Relaxed crystal structures

Y2Co2GeC (Immm), relaxed in r2SCAN:
{"group": "Immm", "cell": {"a": 3.908, "b": 6.07, "c": 8.508}, "sites": [["Y", "4i", 0, 0, 0.3075], ["Co", "4g", 0, 0.2117, 0], ["Ge", "2b", 0, 0.5, 0.5], ["C", "2d", 0.5, 0, 0.5]]}

Fe3Be2Ge (P-3m1), relaxed in r2SCAN:
{"group": "P-3m1", "cell": {"a": 3.957, "c": 4.764}, "sites": [["Fe", "1a", 0, 0, 0], ["Fe", "2d", "1/3", "2/3", 0.2234], ["Be", "2d", "1/3", "2/3", 0.755], ["Ge", "1b", 0, 0, 0.5]]}

Fe3Be2Ge (P-3m1), no spin, relaxed in r2SCAN:
{"group": "P-3m1", "cell": {"a": 3.795, "c": 4.682}, "sites": [["Fe", "1a", 0, 0, 0], ["Fe", "2d", "1/3", "2/3", 0.3195], ["Be", "2d", "1/3", "2/3", 0.8422], ["Ge", "1b", 0, 0, 0.5]]}

FeGe2 (I4/mcm), relaxed in PBE:
{"group": "I4/mcm", "cell": {"a": 5.917, "c": 4.939}, "sites": [["Fe", "4a", 0, 0, 0.25], ["Ge", "8h", 0.156, 0.656, 0]]}

Ti2Fe2GeSi (Pmc21), relaxed in r2SCAN:
{"group": "Pmc2_1", "cell": {"a": 3.486, "b": 7.485, "c": 6.363}, "sites": [["Ti", "2a", 0, 0.4262, 0.046], ["Ti", "2b", 0.5, 0.0795, 0.9592], ["Fe", "2a", 0, 0.8043, 0.1384], ["Fe", "2b", 0.5, 0.6851, 0.8793], ["Ge", "2a", 0, 0.1179, 0.2559], ["Si", "2b", 0.5, 0.3839, 0.7525]]}

Mg2Fe3Ge (R-3m), relaxed in PBE:
{"group": "R-3m", "cell": {"a": 5.024, "c": 11.887}, "sites": [["Mg", "6c", 0, 0, 0.3779], ["Fe", "9d", 0.5, 0, 0.5], ["Ge", "3a", 0, 0, 0]]}

Sc3Fe4AlGe (I212121), relaxed in r2SCAN:
{"group": "I2_12_12_1", "cell": {"a": 5.186, "b": 15.133, "c": 7.113}, "sites": [["Sc", "4c", 0, 0.25, 0.882], ["Sc", "8d", -0.0111, 0.0835, 0.6215], ["Fe", "4a", -0.0142, 0, 0.25], ["Fe", "8d", -0.0067, 0.164, 0.2452], ["Fe", "4b", 0.25, 0.415, 0], ["Al", "4b", 0.25, 0.0816, 0], ["Ge", "4b", 0.25, 0.7528, 0]]}
